Relaxed structures from a DFT study of interstitial H near the interface of Al2O3 on 4H-SiC(0001)

They can include metastable forms and reference structures, such as a clean host or a free molecule. Learned potentials proposed many of the starting structures, and made any amorphous part.

A periodic cell (Al50C75H5O81Si75, charge -1), relaxed in HSE06:
286
Lattice="11.0974 0 0 -0.4268 11.0892 0 0.2194 0.2714 24.2736" pbc="T T T"
C 8.166 0.789 0.138
C 10.319 3.078 0.241
C 7.306 3.738 0.232
C 4.273 4.431 0.189
C 6.478 6.648 0.24
C 0.421 8.203 0.213
C 5.577 9.62 0.195
C 0.045 0.088 0.305
C 5.165 1.515 0.329
C 3.425 7.513 0.284
C 8.658 8.9 0.285
C 2.577 10.473 0.268
C 2.204 2.332 0.381
C 1.283 5.233 0.376
C 9.451 5.974 0.439
Si 6.474 0.26 0.815
Si 8.6 2.516 0.806
Si 4.73 6.187 0.778
Si 6.88 8.395 0.813
Si 0.45 1.838 0.898
Si 5.598 3.267 0.858
Si 7.724 5.444 0.917
Si 1.693 7.016 0.868
Si 3.91 9.209 0.909
Si 0.863 9.894 0.885
Si 8.989 10.675 0.869
Si 3.479 1.068 0.988
Si 2.626 4.054 1.009
Si 9.904 7.696 1.002
Si 10.699 4.74 1.064
C 6.46 0.305 2.732
C 8.593 2.53 2.736
C 4.728 6.232 2.715
C 6.895 8.444 2.727
C 3.464 1.067 2.831
C 0.483 1.815 2.789
C 5.595 3.279 2.761
C 7.726 5.478 2.801
C 1.744 6.976 2.778
C 3.881 9.215 2.783
C 0.907 9.933 2.778
C 9.014 10.675 2.764
C 2.609 4.035 2.854
C 10.712 4.752 2.894
C 9.875 7.712 2.855
Si 1.747 0.568 3.418
Si 9.861 1.313 3.399
Si 6.884 2.039 3.372
Si 3.903 2.802 3.44
Si 8.991 4.246 3.442
Si 6.01 5.008 3.397
Si 3.039 5.771 3.422
Si 8.152 7.213 3.416
Si 5.175 7.958 3.365
Si 2.179 8.701 3.414
Si 10.292 9.45 3.419
Si 7.307 10.171 3.382
Si 4.335 10.921 3.415
Si 0.904 3.524 3.469
Si 0.056 6.489 3.469
C 1.752 0.579 5.301
C 9.862 1.324 5.294
C 6.876 2.054 5.277
C 3.894 2.805 5.32
C 0.907 3.535 5.341
C 9.005 4.269 5.327
C 6.015 5.021 5.293
C 3.039 5.767 5.314
C 0.056 6.495 5.343
C 8.152 7.231 5.304
C 5.17 7.969 5.272
C 2.183 8.709 5.305
C 10.291 9.459 5.301
C 7.302 10.182 5.277
C 4.32 10.93 5.297
Si 6.454 0.328 5.909
Si 3.463 1.074 5.919
Si 0.473 1.808 5.931
Si 8.574 2.547 5.929
Si 5.606 3.298 5.923
Si 2.614 4.043 5.949
Si 7.724 5.51 5.932
Si 4.745 6.254 5.933
Si 9.861 7.733 5.93
Si 6.871 8.464 5.92
Si 3.895 9.203 5.921
Si 0.902 9.943 5.923
Si 9.005 10.686 5.912
Si 10.72 4.77 5.958
Si 1.761 6.99 5.957
C 6.445 0.335 7.787
C 3.461 1.086 7.792
C 0.474 1.818 7.804
C 8.57 2.558 7.812
C 5.608 3.311 7.806
C 2.611 4.051 7.835
C 10.725 4.78 7.84
C 7.735 5.524 7.811
C 4.746 6.261 7.821
C 1.761 6.995 7.839
C 9.862 7.742 7.8
C 6.867 8.473 7.803
C 3.892 9.216 7.808
C 0.902 9.947 7.795
C 9.002 10.694 7.789
Si 8.14 0.826 8.425
Si 5.176 1.579 8.409
Si 2.184 2.319 8.432
Si 10.283 3.045 8.434
Si 0.469 8.228 8.448
Si 8.575 8.968 8.432
Si 2.603 10.453 8.427
Si 10.716 11.177 8.415
Si 7.308 3.816 8.459
Si 4.324 4.537 8.456
Si 1.333 5.281 8.501
Si 9.441 6.026 8.454
Si 6.457 6.748 8.46
Si 3.469 7.499 8.467
Si 5.598 9.705 8.456
C 8.122 0.825 10.309
C 5.175 1.595 10.27
C 2.185 2.329 10.323
C 10.27 3.041 10.306
C 9.459 6.047 10.324
C 6.464 6.747 10.338
C 0.47 8.241 10.321
C 8.57 8.979 10.302
C 2.595 10.476 10.307
C 10.71 11.18 10.284
C 7.316 3.838 10.372
C 4.324 4.534 10.357
C 1.338 5.289 10.433
C 3.472 7.518 10.352
C 5.598 9.713 10.361
Si 3.476 1.104 10.897
Si 0.465 1.811 10.887
Si 8.556 2.541 10.877
Si 5.616 3.3 10.928
Si 3.882 9.256 10.945
Si 0.888 9.962 10.928
Si 8.996 10.695 10.883
Si 6.412 0.354 10.962
Si 2.619 4.036 10.956
Si 10.687 4.774 10.964
Si 7.782 5.586 11.033
Si 4.757 6.28 10.964
Si 1.763 7.061 11.028
Si 9.864 7.776 10.954
Si 6.878 8.464 10.996
H 0.491 1.767 12.361
H 4.744 6.253 12.447
O 8.418 2.438 12.529
O 10.541 4.64 12.54
O 9.069 10.747 12.516
O 6.232 0.474 12.598
O 3.615 1.19 12.551
O 5.603 3.162 12.599
O 2.772 3.882 12.636
O 1.843 7.265 12.625
O 9.757 7.935 12.602
O 6.935 8.318 12.589
O 3.77 9.47 12.571
O 0.852 9.88 12.564
O 7.986 5.732 12.661
Al 4.044 2.71 13.502
Al 8.115 7.433 13.56
Al 2.169 8.772 13.603
Al 4.268 10.983 13.563
Al 6.9 2.237 13.675
Al 9.296 4.062 13.65
Al 10.174 9.468 13.675
Al 9.504 1.004 13.754
O 10.209 2.575 14.157
Al 2.505 4.8 14.156
O 10.378 11.133 14.476
O 7.924 0.964 14.598
O 5.074 1.651 14.56
O 7.665 3.72 14.551
O 8.731 8.865 14.626
O 2.722 10.456 14.569
H 2.827 6.205 14.654
O 0.554 8.977 14.74
O 3.937 3.971 14.812
O 3.297 8.093 14.829
O 1.9 1.624 14.923
Al 1.021 10.998 14.895
O 9.7 5.181 15.034
Al 0.527 2.61 15.143
O 1.112 4.283 15.063
O 7.612 6.794 15.242
O 5.183 10.373 15.177
Al 7.904 5.085 15.699
Al 6.69 11.099 15.797
Al 3.756 9.442 15.929
Al 0.08 5.42 15.953
Al 8.171 8.333 16.233
Al 4.733 1.189 16.251
O 0.992 6.851 16.329
Al 2.886 7.12 16.272
Al 4.423 4.244 16.477
Al 0.426 8.592 16.528
O 10.85 2.309 16.73
O 0.554 10.626 16.675
O 6.203 4.303 16.773
O 6.404 1.318 16.882
O 7.419 9.967 16.926
O 4.491 7.859 16.979
O 2.243 8.813 16.956
O 9.755 8.393 17.129
O 3.501 10.965 17.081
O 4.087 2.62 17.167
O 3.206 5.42 17.179
O 8.842 4.998 17.302
Al 0.212 0.86 17.613
Al 6.815 2.873 17.705
O 0.294 4.727 17.652
O 7.31 7.403 17.746
Al 9.997 3.544 17.806
Al 1.935 10.366 17.876
O 8.488 2.603 18.149
Al 5.633 7.72 18.255
O 1.825 1.046 18.411
Al 1.882 5.121 18.383
Al 8.606 6.375 18.371
Al 3.269 2.028 18.599
O 9.618 11.222 18.598
O 0.556 9.018 18.718
Al 7.167 10.266 18.711
Al 9.904 8.926 18.942
O 5.598 9.429 18.942
O 2.367 3.506 19.184
O 10.587 2.646 19.311
Al 9.129 1.449 19.438
O 6.136 3.401 19.381
O 9.805 7.135 19.405
O 2.675 9.985 19.423
O 4.594 1.133 19.519
O 7.361 0.765 19.591
O 5.386 6.388 19.561
O 8.248 9.256 19.641
O 1.712 6.379 19.672
Al 4.316 10.408 19.658
O 8.132 5.419 19.79
Al 1.808 8.373 19.832
Al 6.471 5.04 19.98
Al 1.006 2.815 20.122
Al 5.916 1.987 20.47
O 3.417 8.087 20.596
Al 9.427 6.231 20.932
O 1.506 1.352 21.066
Al 4.447 6.848 21.069
O 10.235 9.655 21.076
O 9.605 1.126 21.235
O 0.706 4.151 21.221
Al 1.509 5.79 21.418
Al 8.53 9.154 21.442
O 4.525 10.29 21.442
Al 11.144 0.245 21.52
O 1.401 8.978 21.547
O 4.416 2.531 21.629
O 3.426 5.448 21.625
O 11.009 6.798 21.733
O 8.292 7.355 21.717
O 7.197 2.306 21.815
O 6.453 5.105 21.816
O 5.742 7.838 21.871
O 9.254 4.653 22.038
Al 3.046 9.303 22.02
O 7.27 10.32 21.992
Al 2.977 1.427 22.136
Al 8.248 0.908 22.398
Al 7.664 3.921 22.542
Al -0.02 8.506 22.514
Al 5.747 9.557 22.502
Al 3.942 4.044 22.633
Al 6.897 6.752 22.585
Al 10.856 4.204 22.751
O 2.758 10.947 23.042
O 3.569 8.068 23.15
O 0.386 0.371 23.17
O 2.607 2.803 23.201
O 1.231 5.262 23.239
O 9.329 9.102 23.172
H 5.361 1.784 23.509
H 9.725 6.293 23.625

A periodic cell (Al50C75H5O81Si75, charge -1), relaxed in HSE06:
286
Lattice="11.0974 0 0 -0.4268 11.0892 0 0.2194 0.2714 24.2736" pbc="T T T"
C 8.176 0.775 0.128
C 10.328 3.065 0.248
C 7.315 3.726 0.236
C 4.274 4.425 0.203
C 0.44 8.192 0.23
C 5.596 9.598 0.222
C 0.059 0.069 0.303
C 5.176 1.498 0.336
C 6.489 6.632 0.258
C 3.426 7.493 0.311
C 8.68 8.889 0.28
C 2.588 10.47 0.272
C 2.212 2.319 0.387
C 1.291 5.221 0.393
C 9.463 5.96 0.454
Si 6.49 0.245 0.819
Si 8.608 2.497 0.805
Si 4.738 6.173 0.794
Si 6.901 8.376 0.825
Si 0.461 1.82 0.899
Si 5.606 3.252 0.858
Si 7.735 5.426 0.928
Si 1.701 6.998 0.895
Si 3.921 9.193 0.917
Si 0.879 9.883 0.898
Si 9 10.663 0.867
Si 3.489 1.056 0.994
Si 2.632 4.037 1.025
Si 9.919 7.682 1.009
Si 10.709 4.721 1.077
C 6.474 0.28 2.743
C 8.604 2.502 2.743
C 4.739 6.209 2.732
C 6.913 8.419 2.743
C 3.477 1.042 2.843
C 0.495 1.784 2.797
C 5.606 3.253 2.768
C 7.738 5.452 2.814
C 1.752 6.95 2.802
C 3.892 9.19 2.796
C 0.921 9.909 2.794
C 9.027 10.65 2.771
C 2.62 4.008 2.872
C 10.723 4.724 2.909
C 9.887 7.688 2.866
Si 1.762 0.541 3.433
Si 9.873 1.285 3.409
Si 6.897 2.012 3.379
Si 6.022 4.979 3.406
Si 3.05 5.743 3.436
Si 8.167 7.186 3.428
Si 5.189 7.933 3.376
Si 2.191 8.675 3.43
Si 10.305 9.425 3.432
Si 7.322 10.146 3.393
Si 4.349 10.896 3.427
Si 3.917 2.772 3.451
Si 0.914 3.492 3.48
Si 9.001 4.215 3.451
Si 0.065 6.462 3.483
C 1.769 0.541 5.323
C 9.878 1.287 5.311
C 6.891 2.017 5.289
C 3.911 2.764 5.335
C 9.015 4.23 5.337
C 6.028 4.983 5.305
C 3.052 5.728 5.328
C 8.167 7.195 5.319
C 5.185 7.936 5.287
C 2.197 8.673 5.324
C 10.308 9.425 5.321
C 7.32 10.149 5.294
C 4.336 10.893 5.315
C 0.92 3.494 5.355
C 0.066 6.457 5.357
Si 6.47 0.293 5.927
Si 3.479 1.034 5.941
Si 8.589 2.508 5.943
Si 5.623 3.257 5.935
Si 7.737 5.471 5.941
Si 4.76 6.217 5.939
Si 9.876 7.697 5.945
Si 6.888 8.429 5.931
Si 3.909 9.167 5.937
Si 0.919 9.904 5.948
Si 9.023 10.651 5.934
Si 0.489 1.768 5.954
Si 2.63 3.998 5.956
Si 10.729 4.727 5.962
Si 1.773 6.951 5.964
C 6.463 0.291 7.811
C 3.48 1.035 7.823
C 0.496 1.766 7.835
C 8.587 2.511 7.83
C 5.628 3.262 7.821
C 2.631 3.995 7.84
C 10.732 4.728 7.842
C 7.748 5.479 7.821
C 4.762 6.217 7.826
C 1.774 6.942 7.847
C 9.879 7.7 7.82
C 6.886 8.432 7.817
C 3.905 9.169 7.831
C 0.924 9.896 7.831
C 9.023 10.653 7.819
Si 5.193 1.534 8.438
Si 8.158 0.783 8.455
Si 2.209 2.267 8.463
Si 10.299 2.993 8.45
Si 7.329 3.77 8.476
Si 4.344 4.489 8.456
Si 1.343 5.215 8.48
Si 9.452 5.98 8.458
Si 6.472 6.707 8.464
Si 3.481 7.445 8.47
Si 0.488 8.17 8.469
Si 8.592 8.927 8.454
Si 5.613 9.66 8.47
Si 2.625 10.405 8.469
Si 10.74 11.122 8.454
C 8.141 0.778 10.347
C 5.194 1.547 10.306
C 10.29 2.978 10.324
C 4.347 4.484 10.347
C 9.466 5.997 10.323
C 6.476 6.707 10.341
C 8.589 8.935 10.328
C 10.749 11.107 10.336
C 2.217 2.272 10.37
C 7.341 3.792 10.392
C 1.34 5.196 10.385
C 3.473 7.442 10.363
C 0.497 8.155 10.361
C 5.606 9.659 10.37
C 2.624 10.416 10.372
Si 0.492 1.755 10.915
Si 8.58 2.497 10.92
Si 5.64 3.26 10.943
Si 9.018 10.651 10.931
Si 6.428 0.298 10.988
Si 3.509 1.057 10.972
Si 2.645 3.995 10.962
Si 10.69 4.718 10.954
Si 7.791 5.549 11.044
Si 4.78 6.218 10.952
Si 1.771 6.915 10.979
Si 9.868 7.715 10.974
Si 6.889 8.424 11.005
Si 3.902 9.168 10.97
Si 0.924 9.869 10.979
H 0.514 1.716 12.389
H 4.754 6.192 12.442
O 10.532 4.651 12.527
O 6.219 0.376 12.62
O 3.661 1.143 12.643
O 8.485 2.416 12.579
O 5.63 3.174 12.611
O 2.81 4.007 12.634
O 1.867 6.866 12.637
O 9.757 7.883 12.62
O 6.919 8.31 12.601
O 3.81 9.271 12.612
O 0.909 9.654 12.624
O 9.106 10.731 12.558
O 7.955 5.75 12.658
Al 4.292 10.833 13.496
Al 4.041 2.889 13.582
Al 8.095 7.413 13.566
Al 9.403 4.045 13.72
Al 2.022 8.461 13.71
Al 10.191 9.376 13.727
Al 9.623 1.027 13.784
Al 6.935 2.308 13.756
Al 2.566 5.427 13.927
O 10.408 2.598 14.176
O 10.511 11.057 14.434
O 8.005 0.993 14.617
O 7.759 3.739 14.576
O 8.716 8.864 14.63
O 2.73 10.106 14.593
O 5.15 1.909 14.653
O 3.938 4.39 14.734
O 2.908 7.086 14.732
O 2.039 1.653 14.847
O 0.487 8.646 14.803
O 1.208 4.643 14.858
Al 1.134 11.044 14.86
O 9.727 5.248 15.054
O 5.199 10.424 15.122
Al 0.777 2.835 15.175
O 7.587 6.806 15.238
Al 7.892 5.113 15.733
Al 6.723 11.15 15.799
Al 0.112 5.542 15.929
Al 3.86 9.618 16.061
Al 8.169 8.341 16.237
Al 4.805 1.392 16.313
Al 4.48 4.432 16.414
Al 2.936 7.178 16.488
O 10.844 2.312 16.646
H 1.912 3.378 16.552
O 0.633 10.619 16.6
O 6.257 4.375 16.732
O 1.073 6.832 16.747
Al 0.447 8.609 16.657
O 4.594 8.014 16.816
O 6.458 1.359 16.894
O 2.363 8.875 16.864
O 7.399 9.967 16.906
O 3.488 11.129 16.97
O 9.751 8.407 17.149
O 4.186 2.814 17.168
O 8.791 5.028 17.321
O 3.294 5.569 17.265
Al 0.171 0.84 17.49
O 0.182 4.757 17.564
Al 6.831 2.931 17.737
Al 9.972 3.544 17.744
O 7.323 7.418 17.726
Al 2.553 2.641 17.771
Al 2.003 10.524 17.864
O 8.507 2.598 18.094
Al 5.667 7.766 18.221
O 1.776 1.158 18.271
Al 1.701 5.388 18.281
Al 8.656 6.432 18.375
O 0.602 9.064 18.628
O 9.701 11.162 18.564
Al 7.18 10.258 18.71
O 5.6 9.417 18.945
Al 9.929 9.018 18.981
O 2.154 3.75 19.08
O 10.587 2.655 19.269
Al 9.182 1.428 19.395
O 6.189 3.474 19.393
O 9.859 7.185 19.423
O 2.738 10.008 19.353
O 7.56 0.708 19.541
O 5.388 6.449 19.534
O 8.24 9.217 19.629
O 4.859 1.017 19.677
O 1.648 6.514 19.682
O 8.157 5.498 19.802
Al 1.812 8.456 19.842
Al 4.378 10.408 19.778
Al 6.499 5.111 19.974
Al 0.99 2.881 20.107
Al 5.827 2.124 20.533
O 3.392 8.115 20.624
Al 9.446 6.273 20.945
O 1.502 1.398 21.038
O 10.231 9.683 21.012
Al 4.439 6.878 21.061
O 9.644 1.156 21.237
O 0.689 4.196 21.229
Al 1.502 5.834 21.413
Al 8.537 9.161 21.426
Al 11.17 0.272 21.511
O 1.39 9.085 21.541
O 4.518 10.202 21.547
O 4.39 2.639 21.642
O 3.404 5.488 21.613
O 8.294 7.375 21.739
O 7.192 2.324 21.815
O 6.468 5.124 21.811
O 11.022 6.842 21.77
O 5.73 7.819 21.91
O 7.282 10.315 21.997
Al 2.995 1.461 22.087
O 9.259 4.682 22.053
Al 3.037 9.3 22.09
Al 8.253 0.918 22.356
Al 7.673 3.932 22.537
Al -0.003 8.541 22.535
Al 5.782 9.536 22.541
Al 3.893 4.093 22.648
Al 6.907 6.746 22.6
Al 10.859 4.216 22.763
O 2.749 10.983 23.05
O 0.397 0.299 23.168
O 2.595 2.8 23.21
O 3.506 8.013 23.178
O 9.361 9.113 23.161
O 1.243 5.262 23.255
H 5.365 1.768 23.516
H 9.736 6.28 23.64

A periodic cell (Al50C75H4O81Si75), relaxed in r2SCAN:
285
Lattice="11.0974 0 0 -0.4268 11.0892 0 0.2194 0.2714 24.2736" pbc="T T T"
C 8.168 0.778 0.127
C 10.317 3.059 0.226
C 7.305 3.726 0.224
C 4.271 4.418 0.179
C 6.476 6.635 0.232
C 0.423 8.187 0.209
C 5.577 9.609 0.184
C 0.045 0.069 0.299
C 5.164 1.496 0.318
C 3.419 7.492 0.269
C 8.662 8.89 0.274
C 2.575 10.456 0.286
C 2.203 2.316 0.381
C 1.281 5.216 0.378
C 9.449 5.958 0.434
Si 6.476 0.245 0.807
Si 8.598 2.5 0.798
Si 5.598 3.25 0.845
Si 4.729 6.168 0.766
Si 6.879 8.379 0.8
Si 0.448 1.818 0.887
Si 7.721 5.429 0.91
Si 1.692 6.996 0.865
Si 3.912 9.186 0.898
Si 0.861 9.874 0.887
Si 8.988 10.66 0.862
Si 3.481 1.051 0.984
Si 2.627 4.035 1.004
Si 9.903 7.677 0.995
Si 10.695 4.72 1.056
C 6.461 0.276 2.729
C 8.592 2.501 2.732
C 4.727 6.205 2.71
C 6.896 8.416 2.723
C 3.464 1.036 2.829
C 0.483 1.781 2.784
C 5.594 3.248 2.755
C 7.724 5.451 2.798
C 1.743 6.946 2.777
C 3.881 9.18 2.776
C 0.905 9.902 2.781
C 9.014 10.645 2.762
C 2.609 4.005 2.851
C 10.71 4.72 2.888
C 9.874 7.684 2.851
Si 1.747 0.534 3.421
Si 9.859 1.28 3.398
Si 6.884 2.007 3.369
Si 3.905 2.768 3.437
Si 8.989 4.214 3.439
Si 6.009 4.976 3.394
Si 3.039 5.739 3.42
Si 8.153 7.183 3.417
Si 5.177 7.925 3.365
Si 2.179 8.669 3.415
Si 10.291 9.418 3.425
Si 7.307 10.14 3.383
Si 4.336 10.886 3.414
Si 0.902 3.49 3.464
Si 0.054 6.457 3.468
C 1.753 0.531 5.311
C 9.861 1.279 5.299
C 6.876 2.009 5.28
C 3.896 2.757 5.32
C 0.906 3.488 5.34
C 9.002 4.225 5.328
C 6.014 4.978 5.296
C 3.04 5.723 5.316
C 0.056 6.451 5.348
C 8.155 7.19 5.314
C 5.173 7.926 5.279
C 2.185 8.665 5.313
C 10.294 9.416 5.314
C 7.304 10.139 5.286
C 4.322 10.881 5.302
Si 6.455 0.282 5.918
Si 3.466 1.024 5.923
Si 0.471 1.76 5.936
Si 8.574 2.501 5.933
Si 5.607 3.25 5.923
Si 2.616 3.993 5.942
Si 7.724 5.466 5.936
Si 4.746 6.211 5.938
Si 9.866 7.689 5.944
Si 6.874 8.421 5.931
Si 3.897 9.155 5.932
Si 0.904 9.893 5.941
Si 9.007 10.641 5.925
Si 10.716 4.721 5.955
Si 1.764 6.945 5.958
C 6.446 0.278 7.805
C 3.466 1.024 7.801
C 0.473 1.755 7.816
C 8.57 2.502 7.824
C 5.61 3.254 7.81
C 2.615 3.987 7.828
C 10.719 4.72 7.839
C 7.735 5.47 7.821
C 4.748 6.211 7.835
C 1.767 6.934 7.848
C 9.871 7.689 7.827
C 6.872 8.42 7.825
C 3.893 9.154 7.833
C 0.907 9.879 7.829
C 9.006 10.639 7.811
Si 8.141 0.77 8.444
Si 5.177 1.524 8.423
Si 2.187 2.251 8.426
Si 10.283 2.985 8.444
Si 4.329 4.479 8.448
Si 10.721 11.112 8.44
Si 7.308 3.76 8.466
Si 1.332 5.212 8.472
Si 9.44 5.97 8.461
Si 6.462 6.692 8.475
Si 3.467 7.435 8.49
Si 0.483 8.15 8.484
Si 8.581 8.914 8.457
Si 5.598 9.649 8.478
Si 2.611 10.394 8.45
C 8.121 0.765 10.337
C 5.174 1.537 10.291
C 2.188 2.247 10.318
C 10.27 2.971 10.328
C 4.324 4.471 10.345
C 9.46 5.985 10.334
C 8.58 8.92 10.337
C 2.608 10.407 10.344
C 10.724 11.096 10.323
C 7.313 3.779 10.387
C 1.336 5.189 10.383
C 6.472 6.685 10.366
C 3.465 7.435 10.41
C 0.504 8.126 10.4
C 5.591 9.647 10.394
Si 3.481 1.047 10.926
Si 0.474 1.741 10.903
Si 8.549 2.484 10.898
Si 5.607 3.247 10.946
Si 2.617 3.953 10.897
Si 8.997 10.641 10.923
Si 6.408 0.296 10.989
Si 10.694 4.711 10.954
Si 4.773 6.198 10.979
Si 9.864 7.706 10.995
Si 6.88 8.407 11.02
Si 3.878 9.178 10.991
Si 0.912 9.869 10.952
Si 7.793 5.519 11.051
Si 1.784 6.879 11.059
H 0.519 1.712 12.378
O 10.607 4.67 12.542
H 4.755 6.142 12.468
O 6.195 0.415 12.623
O 3.599 1.162 12.592
O 8.412 2.418 12.555
O 5.559 3.167 12.619
O 2.705 3.884 12.58
O 9.758 7.895 12.649
O 6.924 8.263 12.617
O 3.729 9.357 12.632
O 0.897 9.701 12.593
O 9.072 10.736 12.558
O 8.041 5.658 12.69
O 1.951 6.75 12.766
Al 4.25 10.944 13.533
Al 3.911 2.8 13.562
Al 9.296 4.175 13.637
Al 8.134 7.445 13.595
Al 6.884 2.324 13.721
Al 2.098 8.73 13.73
Al 10.178 9.48 13.72
Al 9.53 1.081 13.751
Al 2.421 5.217 13.769
O 10.257 2.672 14.136
O 10.474 11.199 14.412
O 7.934 1.019 14.612
O 5.037 1.823 14.612
O 7.687 3.767 14.578
O 8.713 8.922 14.644
O 2.686 10.381 14.592
O 3.849 4.404 14.676
O 2.019 1.818 14.811
O 0.497 8.882 14.792
O 1.196 4.586 14.923
O 3.172 7.829 14.874
Al 1.078 11.183 14.905
Al 0.631 2.847 15.045
O 9.711 5.279 15.036
O 5.168 10.385 15.12
O 7.589 6.843 15.254
Al 7.873 5.141 15.722
Al 6.664 11.147 15.779
Al 0.092 5.55 15.948
Al 3.78 9.473 15.941
Al 8.143 8.395 16.25
Al 4.723 1.34 16.275
Al 4.396 4.409 16.372
O 1.01 6.931 16.49
Al 2.861 7.242 16.515
O 10.95 2.431 16.636
Al 0.396 8.673 16.61
O 0.596 10.77 16.641
O 6.192 4.391 16.718
O 6.394 1.392 16.873
O 7.372 10.02 16.923
O 4.505 7.987 17.005
O 2.268 8.936 16.951
O 3.506 11.069 17.025
O 4.04 2.784 17.108
O 9.72 8.472 17.15
O 3.206 5.544 17.201
O 8.837 5.06 17.303
Al 0.232 1.002 17.606
O 0.307 4.778 17.611
Al 6.833 2.962 17.672
Al 10.014 3.604 17.741
O 7.294 7.453 17.753
Al 1.962 10.503 17.858
O 8.514 2.647 18.089
Al 5.641 7.794 18.302
O 1.862 1.168 18.393
Al 1.861 5.198 18.392
Al 8.616 6.448 18.376
Al 3.299 2.169 18.59
O 0.554 9.076 18.649
O 9.646 11.266 18.556
Al 7.138 10.332 18.706
Al 9.895 9.035 18.979
O 5.576 9.503 18.962
O 10.639 2.647 19.214
O 2.378 3.606 19.194
O 6.147 3.466 19.346
Al 9.143 1.494 19.404
O 9.81 7.21 19.417
O 2.655 10.077 19.411
O 4.612 1.21 19.464
O 7.371 0.838 19.567
O 5.369 6.453 19.573
O 8.206 9.309 19.624
O 1.693 6.455 19.67
Al 4.299 10.483 19.675
O 8.132 5.472 19.781
Al 1.788 8.452 19.823
Al 6.466 5.104 19.975
Al 1.021 2.847 20.101
Al 5.936 2.045 20.444
O 3.408 8.162 20.571
Al 9.43 6.27 20.931
O 1.51 1.379 21.047
O 10.212 9.696 20.987
Al 4.412 6.91 21.095
O 9.622 1.186 21.204
O 0.677 4.183 21.183
Al 1.495 5.821 21.42
Al 8.519 9.183 21.422
O 4.515 10.354 21.45
Al 11.151 0.271 21.491
O 1.376 9.052 21.53
O 4.419 2.562 21.6
O 3.409 5.481 21.612
O 11.011 6.836 21.736
O 8.277 7.388 21.706
O 7.205 2.343 21.798
O 6.446 5.139 21.808
O 5.732 7.892 21.874
O 9.251 4.68 22.029
Al 3.029 9.341 22.032
O 7.277 10.368 21.971
Al 2.986 1.44 22.122
Al 8.266 0.949 22.384
Al 7.659 3.953 22.535
Al -0.014 8.523 22.526
Al 5.758 9.613 22.488
Al 3.931 4.065 22.617
Al 6.884 6.786 22.578
Al 10.849 4.189 22.736
O 2.74 10.957 23.035
O 0.372 0.339 23.148
O 3.513 8.028 23.108
O 9.351 9.125 23.135
O 2.601 2.812 23.18
O 1.224 5.248 23.222
H 5.359 1.76 23.497
H 9.722 6.278 23.62
